Relaxed surfaces of NbTe4 (P4/ncc)

Miller indices refer to the conventional cell with roughly a = 9.3 Å, c = 21.0 Å. A slab's termination, or an adsorbate's site, needn't be the most stable one. Unless it was free, the lattice is the bulk crystal's, which may come from another functional.

A (110) slab with H added as an adsorbate (1 H, 24 Nb and 96 Te atoms), relaxed in RPBE with the first 72 atoms held:
121
Lattice="13.4143 0 0 0 21.2261 0 0 0 25.8688" pbc="T T F"
Te 7.257 0.055 6.104
Te 5.887 3.525 6.139
Te 0.82 7.088 6.139
Te 12.864 10.558 6.104
Te 6.157 10.669 6.104
Te 7.527 14.138 6.139
Te 12.594 17.701 6.139
Te 0.55 21.171 6.104
Te 12.574 3.516 6.521
Te 7.547 7.097 6.521
Te 0.84 14.129 6.521
Te 5.867 17.71 6.521
Te 8.567 3.479 7.025
Te 11.554 7.134 7.025
Te 4.847 14.092 7.025
Te 1.86 17.747 7.025
Te 4.544 0.051 7.293
Te 2.163 10.562 7.293
Te 8.87 10.664 7.293
Te 11.251 21.175 7.293
Te 2.169 3.502 7.662
Te 4.538 7.111 7.662
Te 11.245 14.115 7.662
Te 8.876 17.724 7.662
Nb 0.031 1.444 8.429
Nb 6.645 1.784 8.369
Nb 6.618 5.032 8.431
Nb 0.089 5.581 8.431
Nb 0.062 8.829 8.369
Nb 6.676 9.169 8.429
Nb 13.383 12.057 8.429
Nb 6.769 12.397 8.369
Nb 6.796 15.645 8.431
Nb 13.325 16.194 8.431
Nb 13.352 19.442 8.369
Nb 6.738 19.782 8.429
Te 11.264 3.554 8.915
Te 8.858 7.059 8.915
Te 2.151 14.167 8.915
Te 4.556 17.672 8.915
Te 8.91 0.152 9.296
Te 11.211 10.461 9.296
Te 4.504 10.765 9.296
Te 2.203 21.074 9.296
Te 4.52 3.449 9.494
Te 2.187 7.164 9.494
Te 8.894 14.062 9.494
Te 11.228 17.777 9.494
Te 0.903 3.499 10.413
Te 5.805 7.115 10.413
Te 12.512 14.112 10.413
Te 7.61 17.728 10.413
Te 7.681 3.492 10.542
Te 12.44 7.121 10.542
Te 5.733 14.105 10.542
Te 0.974 17.734 10.542
Te 5.711 0.036 10.596
Te 0.996 10.577 10.596
Te 7.704 10.649 10.596
Te 12.418 21.19 10.596
Te 0.996 0.036 12.773
Te 12.44 3.492 12.826
Te 7.681 7.121 12.826
Te 5.711 10.577 12.773
Te 12.418 10.649 12.773
Te 0.974 14.105 12.826
Te 5.733 17.734 12.826
Te 7.704 21.19 12.773
Te 5.805 3.499 12.955
Te 0.903 7.115 12.955
Te 7.61 14.112 12.955
Te 12.512 17.728 12.955
Te 2.181 3.452 13.876
Te 4.522 7.163 13.867
Te 11.236 14.049 13.892
Te 8.889 17.774 13.879
Te 2.203 10.754 13.999
Te 11.207 0.152 14.071
Te 8.905 10.474 14.132
Te 4.5 21.073 14.069
Te 4.546 14.191 14.442
Te 2.149 17.677 14.446
Te 8.853 3.557 14.454
Te 11.246 7.064 14.451
Nb 6.67 1.444 14.94
Nb 0.084 5.031 14.938
Nb 6.6 5.586 14.94
Nb 0.041 9.155 14.939
Nb 6.71 12.064 14.939
Nb 13.328 15.644 14.94
Nb 6.788 16.196 14.94
Nb 13.379 19.783 14.94
Nb 0.059 1.784 15
Nb 6.631 8.845 15.008
Nb 13.381 12.395 15.01
Nb 6.766 19.442 15.002
Te 4.529 3.501 15.711
Te 2.165 7.113 15.71
Te 8.858 14.124 15.712
Te 11.244 17.723 15.71
Te 4.426 10.571 15.914
Te 2.159 0.051 16.075
Te 11.324 10.667 16.129
Te 8.865 21.178 16.077
Te 11.549 3.477 16.342
Te 8.547 7.117 16.341
Te 1.88 14.101 16.334
Te 4.842 17.752 16.346
Te 7.537 3.516 16.846
Te 12.569 7.091 16.841
Te 5.839 14.114 16.85
Te 0.844 17.712 16.844
Te 0.816 3.524 17.231
Te 5.859 7.113 17.234
Te 7.538 10.596 17.242
Te 12.619 14.136 17.242
Te 7.523 17.702 17.233
Te 12.861 0.056 17.268
Te 0.612 10.654 17.265
Te 6.151 21.172 17.268
H 6.186 10.69 18.285

A (110) slab with H added as an adsorbate (1 H, 24 Nb and 96 Te atoms), relaxed in RPBE with the first 72 atoms held:
121
Lattice="13.4143 0 0 0 21.2261 0 0 0 25.8688" pbc="T T F"
Te 7.257 0.055 6.104
Te 5.887 3.525 6.139
Te 0.82 7.088 6.139
Te 12.864 10.558 6.104
Te 6.157 10.669 6.104
Te 7.527 14.138 6.139
Te 12.594 17.701 6.139
Te 0.55 21.171 6.104
Te 12.574 3.516 6.521
Te 7.547 7.097 6.521
Te 0.84 14.129 6.521
Te 5.867 17.71 6.521
Te 8.567 3.479 7.025
Te 11.554 7.134 7.025
Te 4.847 14.092 7.025
Te 1.86 17.747 7.025
Te 4.544 0.051 7.293
Te 2.163 10.562 7.293
Te 8.87 10.664 7.293
Te 11.251 21.175 7.293
Te 2.169 3.502 7.662
Te 4.538 7.111 7.662
Te 11.245 14.115 7.662
Te 8.876 17.724 7.662
Nb 0.031 1.444 8.429
Nb 6.645 1.784 8.369
Nb 6.618 5.032 8.431
Nb 0.089 5.581 8.431
Nb 0.062 8.829 8.369
Nb 6.676 9.169 8.429
Nb 13.383 12.057 8.429
Nb 6.769 12.397 8.369
Nb 6.796 15.645 8.431
Nb 13.325 16.194 8.431
Nb 13.352 19.442 8.369
Nb 6.738 19.782 8.429
Te 11.264 3.554 8.915
Te 8.858 7.059 8.915
Te 2.151 14.167 8.915
Te 4.556 17.672 8.915
Te 8.91 0.152 9.296
Te 11.211 10.461 9.296
Te 4.504 10.765 9.296
Te 2.203 21.074 9.296
Te 4.52 3.449 9.494
Te 2.187 7.164 9.494
Te 8.894 14.062 9.494
Te 11.228 17.777 9.494
Te 0.903 3.499 10.413
Te 5.805 7.115 10.413
Te 12.512 14.112 10.413
Te 7.61 17.728 10.413
Te 7.681 3.492 10.542
Te 12.44 7.121 10.542
Te 5.733 14.105 10.542
Te 0.974 17.734 10.542
Te 5.711 0.036 10.596
Te 0.996 10.577 10.596
Te 7.704 10.649 10.596
Te 12.418 21.19 10.596
Te 0.996 0.036 12.773
Te 12.44 3.492 12.826
Te 7.681 7.121 12.826
Te 5.711 10.577 12.773
Te 12.418 10.649 12.773
Te 0.974 14.105 12.826
Te 5.733 17.734 12.826
Te 7.704 21.19 12.773
Te 5.805 3.499 12.955
Te 0.903 7.115 12.955
Te 7.61 14.112 12.955
Te 12.512 17.728 12.955
Te 2.178 3.45 13.877
Te 4.538 7.169 13.872
Te 11.227 14.06 13.871
Te 8.889 17.776 13.877
Te 8.922 10.456 14.032
Te 11.207 0.149 14.069
Te 2.197 10.754 14.073
Te 4.501 21.075 14.07
Te 8.861 3.552 14.448
Te 4.541 14.165 14.432
Te 2.152 17.673 14.441
Te 11.273 7.05 14.465
Nb 6.675 1.443 14.94
Nb 0.079 5.022 14.946
Nb 6.623 5.583 14.939
Nb 6.742 12.061 14.937
Nb 13.321 15.639 14.935
Nb 6.794 16.2 14.935
Nb 13.381 19.78 14.938
Nb 0.058 1.781 15.001
Nb 6.658 8.831 15.004
Nb 0.029 9.154 14.96
Nb 13.35 12.368 15
Nb 6.766 19.443 15
Te 4.539 3.5 15.706
Te 2.166 7.066 15.715
Te 8.875 14.11 15.711
Te 11.244 17.723 15.71
Te 11.163 10.631 15.981
Te 2.161 0.047 16.073
Te 4.561 10.562 16.077
Te 8.868 21.175 16.076
Te 11.546 3.466 16.346
Te 8.571 7.135 16.349
Te 1.883 14.103 16.292
Te 4.843 17.748 16.34
H 1.243 9.41 16.55
Te 7.552 3.514 16.844
Te 5.864 14.132 16.83
Te 0.845 17.707 16.839
Te 12.553 7.081 16.874
Te 0.816 3.512 17.236
Te 5.895 7.091 17.236
Te 12.583 14.139 17.235
Te 7.524 17.702 17.231
Te 12.862 0.049 17.267
Te 7.277 10.567 17.263
Te 6.157 21.171 17.268
Te 0.529 10.86 17.393

A (110) slab with OH added as an adsorbate (1 H, 24 Nb, 1 O and 96 Te atoms), relaxed in RPBE with the first 72 atoms held:
122
Lattice="13.4143 0 0 0 21.2261 0 0 0 25.8688" pbc="T T F"
Te 7.257 0.055 6.104
Te 5.887 3.525 6.139
Te 0.82 7.088 6.139
Te 12.864 10.558 6.104
Te 6.157 10.669 6.104
Te 7.527 14.138 6.139
Te 12.594 17.701 6.139
Te 0.55 21.171 6.104
Te 12.574 3.516 6.521
Te 7.547 7.097 6.521
Te 0.84 14.129 6.521
Te 5.867 17.71 6.521
Te 8.567 3.479 7.025
Te 11.554 7.134 7.025
Te 4.847 14.092 7.025
Te 1.86 17.747 7.025
Te 4.544 0.051 7.293
Te 2.163 10.562 7.293
Te 8.87 10.664 7.293
Te 11.251 21.175 7.293
Te 2.169 3.502 7.662
Te 4.538 7.111 7.662
Te 11.245 14.115 7.662
Te 8.876 17.724 7.662
Nb 0.031 1.444 8.429
Nb 6.645 1.784 8.369
Nb 6.618 5.032 8.431
Nb 0.089 5.581 8.431
Nb 0.062 8.829 8.369
Nb 6.676 9.169 8.429
Nb 13.383 12.057 8.429
Nb 6.769 12.397 8.369
Nb 6.796 15.645 8.431
Nb 13.325 16.194 8.431
Nb 13.352 19.442 8.369
Nb 6.738 19.782 8.429
Te 11.264 3.554 8.915
Te 8.858 7.059 8.915
Te 2.151 14.167 8.915
Te 4.556 17.672 8.915
Te 8.91 0.152 9.296
Te 11.211 10.461 9.296
Te 4.504 10.765 9.296
Te 2.203 21.074 9.296
Te 4.52 3.449 9.494
Te 2.187 7.164 9.494
Te 8.894 14.062 9.494
Te 11.228 17.777 9.494
Te 0.903 3.499 10.413
Te 5.805 7.115 10.413
Te 12.512 14.112 10.413
Te 7.61 17.728 10.413
Te 7.681 3.492 10.542
Te 12.44 7.121 10.542
Te 5.733 14.105 10.542
Te 0.974 17.734 10.542
Te 5.711 0.036 10.596
Te 0.996 10.577 10.596
Te 7.704 10.649 10.596
Te 12.418 21.19 10.596
Te 0.996 0.036 12.773
Te 12.44 3.492 12.826
Te 7.681 7.121 12.826
Te 5.711 10.577 12.773
Te 12.418 10.649 12.773
Te 0.974 14.105 12.826
Te 5.733 17.734 12.826
Te 7.704 21.19 12.773
Te 5.805 3.499 12.955
Te 0.903 7.115 12.955
Te 7.61 14.112 12.955
Te 12.512 17.728 12.955
Te 2.182 3.452 13.876
Te 4.515 7.145 13.851
Te 11.238 14.043 13.903
Te 8.886 17.774 13.88
Te 2.22 10.756 13.995
Te 11.206 0.154 14.072
Te 4.499 21.073 14.068
Te 8.905 10.464 14.212
Te 2.15 17.681 14.444
Te 8.846 3.56 14.463
Te 11.245 7.072 14.463
Te 4.546 14.208 14.455
Nb 6.667 1.444 14.941
Nb 0.086 5.033 14.937
Nb 6.592 5.585 14.945
Nb 0.062 9.155 14.937
Nb 6.694 12.083 14.93
Nb 13.331 15.647 14.94
Nb 6.786 16.196 14.945
Nb 13.378 19.785 14.939
Nb 0.059 1.785 15.001
Nb 6.619 8.825 14.983
Nb 13.4 12.397 15.018
Nb 6.764 19.442 15.003
Te 4.526 3.499 15.716
Te 2.173 7.109 15.706
Te 8.853 14.138 15.716
Te 11.244 17.724 15.71
Te 4.44 10.565 15.916
Te 2.158 0.052 16.076
Te 8.862 21.178 16.079
Te 11.4 10.666 16.209
Te 11.552 3.481 16.344
Te 1.89 14.117 16.334
Te 8.529 7.113 16.354
Te 4.842 17.754 16.351
Te 12.582 7.092 16.843
Te 0.846 17.717 16.841
Te 7.528 3.514 16.853
Te 5.833 14.106 16.866
Te 7.646 10.608 17.106
Te 0.82 3.524 17.23
Te 5.846 7.135 17.24
Te 12.633 14.144 17.247
Te 7.521 17.703 17.236
Te 12.857 0.058 17.267
Te 0.658 10.654 17.271
Te 6.146 21.171 17.268
O 6.242 10.889 18.622
H 6.379 10.17 19.265

A (110) slab (24 Nb and 96 Te atoms), relaxed in RPBE with the first 72 atoms held:
120
Lattice="13.4143 0 0 0 21.2261 0 0 0 25.8688" pbc="T T F"
Te 7.257 0.055 6.104
Te 5.887 3.525 6.139
Te 0.82 7.088 6.139
Te 12.864 10.558 6.104
Te 6.157 10.669 6.104
Te 7.527 14.138 6.139
Te 12.594 17.701 6.139
Te 0.55 21.171 6.104
Te 12.574 3.516 6.521
Te 7.547 7.097 6.521
Te 0.84 14.129 6.521
Te 5.867 17.71 6.521
Te 8.567 3.479 7.025
Te 11.554 7.134 7.025
Te 4.847 14.092 7.025
Te 1.86 17.747 7.025
Te 4.544 0.051 7.293
Te 2.163 10.562 7.293
Te 8.87 10.664 7.293
Te 11.251 21.175 7.293
Te 2.169 3.502 7.662
Te 4.538 7.111 7.662
Te 11.245 14.115 7.662
Te 8.876 17.724 7.662
Nb 0.031 1.444 8.429
Nb 6.645 1.784 8.369
Nb 6.618 5.032 8.431
Nb 0.089 5.581 8.431
Nb 0.062 8.829 8.369
Nb 6.676 9.169 8.429
Nb 13.383 12.057 8.429
Nb 6.769 12.397 8.369
Nb 6.796 15.645 8.431
Nb 13.325 16.194 8.431
Nb 13.352 19.442 8.369
Nb 6.738 19.782 8.429
Te 11.264 3.554 8.915
Te 8.858 7.059 8.915
Te 2.151 14.167 8.915
Te 4.556 17.672 8.915
Te 8.91 0.152 9.296
Te 11.211 10.461 9.296
Te 4.504 10.765 9.296
Te 2.203 21.074 9.296
Te 4.52 3.449 9.494
Te 2.187 7.164 9.494
Te 8.894 14.062 9.494
Te 11.228 17.777 9.494
Te 0.903 3.499 10.413
Te 5.805 7.115 10.413
Te 12.512 14.112 10.413
Te 7.61 17.728 10.413
Te 7.681 3.492 10.542
Te 12.44 7.121 10.542
Te 5.733 14.105 10.542
Te 0.974 17.734 10.542
Te 5.711 0.036 10.596
Te 0.996 10.577 10.596
Te 7.704 10.649 10.596
Te 12.418 21.19 10.596
Te 0.996 0.036 12.773
Te 12.44 3.492 12.826
Te 7.681 7.121 12.826
Te 5.711 10.577 12.773
Te 12.418 10.649 12.773
Te 0.974 14.105 12.826
Te 5.733 17.734 12.826
Te 7.704 21.19 12.773
Te 5.805 3.499 12.955
Te 0.903 7.115 12.955
Te 7.61 14.112 12.955
Te 12.512 17.728 12.955
Te 2.185 3.449 13.876
Te 4.523 7.164 13.876
Te 11.223 14.063 13.871
Te 8.9 17.776 13.872
Te 11.21 0.151 14.072
Te 8.905 10.46 14.062
Te 2.206 10.767 14.08
Te 4.509 21.073 14.073
Te 11.266 7.06 14.445
Te 4.574 14.165 14.449
Te 2.144 17.67 14.449
Te 8.855 3.554 14.452
Nb 6.678 1.444 14.942
Nb 0.088 5.033 14.937
Nb 6.62 5.58 14.937
Nb 0.032 9.171 14.939
Nb 6.744 12.056 14.943
Nb 13.32 15.645 14.935
Nb 6.804 16.194 14.936
Nb 13.38 19.782 14.941
Nb 0.061 1.784 14.999
Nb 6.645 8.829 15.001
Nb 13.347 12.397 14.998
Nb 6.775 19.441 14.998
Te 4.54 3.499 15.71
Te 2.169 7.112 15.71
Te 8.881 14.113 15.712
Te 11.24 17.727 15.711
Te 2.159 0.051 16.074
Te 4.554 10.564 16.082
Te 11.245 10.662 16.065
Te 8.872 21.175 16.075
Te 11.554 3.479 16.344
Te 8.569 7.136 16.339
Te 1.855 14.091 16.339
Te 4.853 17.746 16.34
Te 7.55 3.517 16.849
Te 12.57 7.098 16.843
Te 5.874 14.131 16.85
Te 0.84 17.707 16.846
Te 0.819 3.525 17.229
Te 5.889 7.087 17.23
Te 12.591 14.137 17.228
Te 7.531 17.702 17.23
Te 12.862 0.055 17.267
Te 7.261 10.554 17.272
Te 0.546 10.67 17.266
Te 6.158 21.168 17.266

A (110) slab with O added as an adsorbate (24 Nb, 1 O and 96 Te atoms), relaxed in RPBE with the first 72 atoms held:
121
Lattice="13.4143 0 0 0 21.2261 0 0 0 25.8688" pbc="T T F"
Te 7.257 0.055 6.104
Te 5.887 3.525 6.139
Te 0.82 7.088 6.139
Te 12.864 10.558 6.104
Te 6.157 10.669 6.104
Te 7.527 14.138 6.139
Te 12.594 17.701 6.139
Te 0.55 21.171 6.104
Te 12.574 3.516 6.521
Te 7.547 7.097 6.521
Te 0.84 14.129 6.521
Te 5.867 17.71 6.521
Te 8.567 3.479 7.025
Te 11.554 7.134 7.025
Te 4.847 14.092 7.025
Te 1.86 17.747 7.025
Te 4.544 0.051 7.293
Te 2.163 10.562 7.293
Te 8.87 10.664 7.293
Te 11.251 21.175 7.293
Te 2.169 3.502 7.662
Te 4.538 7.111 7.662
Te 11.245 14.115 7.662
Te 8.876 17.724 7.662
Nb 0.031 1.444 8.429
Nb 6.645 1.784 8.369
Nb 6.618 5.032 8.431
Nb 0.089 5.581 8.431
Nb 0.062 8.829 8.369
Nb 6.676 9.169 8.429
Nb 13.383 12.057 8.429
Nb 6.769 12.397 8.369
Nb 6.796 15.645 8.431
Nb 13.325 16.194 8.431
Nb 13.352 19.442 8.369
Nb 6.738 19.782 8.429
Te 11.264 3.554 8.915
Te 8.858 7.059 8.915
Te 2.151 14.167 8.915
Te 4.556 17.672 8.915
Te 8.91 0.152 9.296
Te 11.211 10.461 9.296
Te 4.504 10.765 9.296
Te 2.203 21.074 9.296
Te 4.52 3.449 9.494
Te 2.187 7.164 9.494
Te 8.894 14.062 9.494
Te 11.228 17.777 9.494
Te 0.903 3.499 10.413
Te 5.805 7.115 10.413
Te 12.512 14.112 10.413
Te 7.61 17.728 10.413
Te 7.681 3.492 10.542
Te 12.44 7.121 10.542
Te 5.733 14.105 10.542
Te 0.974 17.734 10.542
Te 5.711 0.036 10.596
Te 0.996 10.577 10.596
Te 7.704 10.649 10.596
Te 12.418 21.19 10.596
Te 0.996 0.036 12.773
Te 12.44 3.492 12.826
Te 7.681 7.121 12.826
Te 5.711 10.577 12.773
Te 12.418 10.649 12.773
Te 0.974 14.105 12.826
Te 5.733 17.734 12.826
Te 7.704 21.19 12.773
Te 5.805 3.499 12.955
Te 0.903 7.115 12.955
Te 7.61 14.112 12.955
Te 12.512 17.728 12.955
Te 2.161 3.365 13.926
Te 4.519 7.225 13.859
Te 11.222 14.071 13.865
Te 8.895 17.78 13.878
Te 11.175 0.072 14.024
Te 4.497 21.066 14.032
Te 8.912 10.479 14.062
Te 2.209 10.8 14.062
Te 8.838 3.585 14.434
Te 11.246 7.087 14.437
Te 2.149 17.641 14.433
Te 4.561 14.171 14.452
Nb 6.674 1.445 14.94
Nb 6.593 5.606 14.936
Nb 0.036 9.202 14.93
Nb 6.742 12.068 14.937
Nb 13.324 15.642 14.934
Nb 6.8 16.198 14.937
Nb 13.392 19.747 14.929
Nb 0.012 1.651 14.979
Nb 6.653 8.85 14.992
Nb 13.347 12.414 14.992
Nb 6.765 19.445 14.998
Nb 0.212 5.018 15.103
Te 4.532 3.482 15.714
Te 2.214 7.262 15.679
Te 8.879 14.121 15.708
Te 11.247 17.709 15.715
Te 2.219 21.189 15.979
Te 8.878 21.172 16.046
Te 4.554 10.582 16.077
Te 11.251 10.689 16.07
Te 11.537 3.393 16.277
Te 8.579 7.146 16.301
Te 1.858 14.093 16.343
Te 4.848 17.749 16.338
Te 7.53 3.532 16.834
O 1.096 4.635 16.795
Te 12.519 7.202 16.84
Te 5.869 14.137 16.847
Te 0.854 17.694 16.84
Te 5.886 7.111 17.222
Te 12.592 14.143 17.23
Te 7.524 17.711 17.232
Te 7.26 10.567 17.266
Te 0.543 10.698 17.263
Te 6.14 21.178 17.257
Te 12.704 21.201 17.294
Te 0.69 2.747 17.505

A (110) slab with CO added as an adsorbate (1 C, 24 Nb, 1 O and 96 Te atoms), relaxed in RPBE with the first 72 atoms held:
122
Lattice="13.4143 0 0 0 21.2261 0 0 0 25.8688" pbc="T T F"
Te 7.257 0.055 6.104
Te 5.887 3.525 6.139
Te 0.82 7.088 6.139
Te 12.864 10.558 6.104
Te 6.157 10.669 6.104
Te 7.527 14.138 6.139
Te 12.594 17.701 6.139
Te 0.55 21.171 6.104
Te 12.574 3.516 6.521
Te 7.547 7.097 6.521
Te 0.84 14.129 6.521
Te 5.867 17.71 6.521
Te 8.567 3.479 7.025
Te 11.554 7.134 7.025
Te 4.847 14.092 7.025
Te 1.86 17.747 7.025
Te 4.544 0.051 7.293
Te 2.163 10.562 7.293
Te 8.87 10.664 7.293
Te 11.251 21.175 7.293
Te 2.169 3.502 7.662
Te 4.538 7.111 7.662
Te 11.245 14.115 7.662
Te 8.876 17.724 7.662
Nb 0.031 1.444 8.429
Nb 6.645 1.784 8.369
Nb 6.618 5.032 8.431
Nb 0.089 5.581 8.431
Nb 0.062 8.829 8.369
Nb 6.676 9.169 8.429
Nb 13.383 12.057 8.429
Nb 6.769 12.397 8.369
Nb 6.796 15.645 8.431
Nb 13.325 16.194 8.431
Nb 13.352 19.442 8.369
Nb 6.738 19.782 8.429
Te 11.264 3.554 8.915
Te 8.858 7.059 8.915
Te 2.151 14.167 8.915
Te 4.556 17.672 8.915
Te 8.91 0.152 9.296
Te 11.211 10.461 9.296
Te 4.504 10.765 9.296
Te 2.203 21.074 9.296
Te 4.52 3.449 9.494
Te 2.187 7.164 9.494
Te 8.894 14.062 9.494
Te 11.228 17.777 9.494
Te 0.903 3.499 10.413
Te 5.805 7.115 10.413
Te 12.512 14.112 10.413
Te 7.61 17.728 10.413
Te 7.681 3.492 10.542
Te 12.44 7.121 10.542
Te 5.733 14.105 10.542
Te 0.974 17.734 10.542
Te 5.711 0.036 10.596
Te 0.996 10.577 10.596
Te 7.704 10.649 10.596
Te 12.418 21.19 10.596
Te 0.996 0.036 12.773
Te 12.44 3.492 12.826
Te 7.681 7.121 12.826
Te 5.711 10.577 12.773
Te 12.418 10.649 12.773
Te 0.974 14.105 12.826
Te 5.733 17.734 12.826
Te 7.704 21.19 12.773
Te 5.805 3.499 12.955
Te 0.903 7.115 12.955
Te 7.61 14.112 12.955
Te 12.512 17.728 12.955
Te 2.188 3.449 13.875
Te 4.52 7.164 13.875
Te 11.227 14.062 13.875
Te 8.895 17.778 13.875
Te 11.21 0.152 14.07
Te 8.911 10.461 14.07
Te 2.204 10.765 14.07
Te 4.503 21.074 14.07
Te 8.855 3.553 14.45
Te 11.266 7.06 14.45
Te 4.56 14.166 14.45
Te 2.148 17.673 14.45
Nb 6.674 1.443 14.94
Nb 0.09 5.032 14.937
Nb 6.617 5.581 14.937
Nb 0.033 9.17 14.94
Nb 6.74 12.056 14.94
Nb 13.325 15.645 14.937
Nb 6.798 16.194 14.937
Nb 13.381 19.783 14.94
Nb 0.062 1.784 14.999
Nb 6.644 8.829 14.999
Nb 13.352 12.397 14.999
Nb 6.77 19.442 14.999
Te 4.538 3.5 15.709
Te 2.169 7.113 15.709
Te 8.877 14.113 15.709
Te 11.245 17.726 15.709
Te 2.161 0.05 16.076
Te 4.546 10.563 16.076
Te 11.253 10.663 16.076
Te 8.868 21.176 16.076
Te 11.555 3.478 16.341
Te 8.567 7.134 16.341
Te 1.86 14.091 16.341
Te 4.848 17.748 16.341
Te 7.549 3.517 16.846
Te 12.573 7.096 16.846
Te 5.867 14.13 16.846
Te 0.842 17.709 16.847
Te 0.822 3.524 17.228
Te 5.885 7.089 17.228
Te 12.593 14.137 17.228
Te 7.529 17.702 17.228
Te 12.864 0.057 17.267
Te 7.257 10.556 17.267
Te 0.551 10.67 17.267
Te 6.157 21.169 17.267
O 4.548 13.988 21.086
C 3.516 14.385 21.366

A (110) slab with NbTe2 beyond the crystal's formula (24 Nb and 94 Te atoms), relaxed in r2SCAN+rVV10:
118
Lattice="13.102 0 0 0 20.7405 0 0 0 25.6827" pbc="T T F"
Te 0.813 6.989 7.335
Te 0.591 20.612 7.341
Te 7.133 0.029 7.367
Te 5.732 3.444 7.397
Te 5.955 10.437 7.379
Te 12.541 10.523 7.357
Te 7.301 13.826 7.439
Te 12.292 17.13 7.449
Te 12.266 3.435 7.732
Te 7.416 6.938 7.769
Te 5.669 17.289 7.835
Te 11.272 7.027 8.198
Te 8.401 3.407 8.255
Te 4.603 13.78 8.346
Te 1.845 17.195 8.34
Te 4.418 0.032 8.514
Te 2.149 10.442 8.546
Te 8.662 10.434 8.528
Te 10.982 20.646 8.477
Te 2.147 3.421 8.793
Te 4.434 6.952 8.793
Te 11.03 13.809 8.833
Te 8.669 17.295 8.887
Nb 0.045 1.39 9.622
Nb 6.504 1.74 9.605
Nb 0.098 5.48 9.606
Nb 0.072 8.681 9.555
Nb 6.575 12.117 9.64
Nb 13.053 18.954 9.61
Nb 6.468 4.924 9.669
Nb 6.496 8.949 9.668
Nb 13.047 11.826 9.734
Nb 6.608 15.281 9.721
Nb 6.581 19.318 9.686
Nb 12.977 15.787 9.793
Te 1.89 13.838 9.997
Te 10.989 3.477 10.129
Te 8.663 6.909 10.179
Te 4.41 17.256 10.246
Te 8.765 0.131 10.51
Te 10.893 10.218 10.549
Te 2.2 20.574 10.518
Te 2.21 7.023 10.638
Te 4.332 10.506 10.561
Te 4.36 3.375 10.691
Te 8.756 13.742 10.731
Te 10.881 17.395 10.784
Te 0.901 3.424 11.58
Te 5.643 6.946 11.696
Te 12.088 6.972 11.699
Te 7.421 17.321 11.702
Te 5.545 0.045 11.822
Te 7.591 3.413 11.755
Te 0.996 10.342 11.815
Te 7.547 10.4 11.814
Te 5.522 13.776 11.82
Te 12.216 13.776 11.767
Te 0.975 17.32 11.833
Te 12.109 20.71 11.792
Te 12.127 3.42 13.85
Te 0.993 0.03 13.891
Te 0.886 6.965 13.915
Te 7.58 6.964 13.862
Te 5.555 10.34 13.869
Te 12.106 10.399 13.868
Te 5.511 17.327 13.928
Te 7.557 20.695 13.861
Te 5.681 3.419 13.98
Te 1.014 13.769 13.984
Te 7.459 13.795 13.987
Te 12.201 17.317 14.103
Te 2.221 3.345 14.899
Te 4.346 6.999 14.952
Te 10.892 13.717 15.044
Te 8.742 17.365 14.991
Te 8.77 10.235 15.122
Te 2.209 10.523 15.133
Te 10.902 0.166 15.165
Te 4.337 20.609 15.173
Te 8.692 3.484 15.437
Te 4.439 13.832 15.504
Te 2.113 17.264 15.554
Te 11.212 6.903 15.686
Nb 0.125 4.954 15.89
Nb 0.055 8.914 15.949
Nb 6.521 1.423 15.997
Nb 6.494 5.46 15.962
Nb 6.527 8.624 16.042
Nb 6.606 11.791 16.015
Nb 6.634 15.816 16.013
Nb 0.049 1.787 16.073
Nb 13.03 12.06 16.128
Nb 13.004 15.26 16.077
Nb 6.598 19.001 16.078
Nb 13.057 19.35 16.061
Te 4.433 3.445 16.796
Te 2.072 6.931 16.85
Te 8.668 13.788 16.889
Te 10.955 17.319 16.889
Te 10.953 10.298 17.137
Te 2.12 0.094 17.206
Te 4.44 10.306 17.154
Te 8.684 20.708 17.169
Te 11.257 3.546 17.343
Te 8.499 6.961 17.337
Te 4.701 17.334 17.428
Te 1.83 13.713 17.485
Te 7.433 3.451 17.848
Te 5.686 13.802 17.913
Te 0.836 17.306 17.951
Te 0.81 3.611 18.233
Te 5.801 6.914 18.244
Te 12.511 0.128 18.342
Te 0.561 10.218 18.326
Te 7.147 10.303 18.304
Te 12.289 13.752 18.348
Te 7.37 17.296 18.286
Te 5.969 20.711 18.316
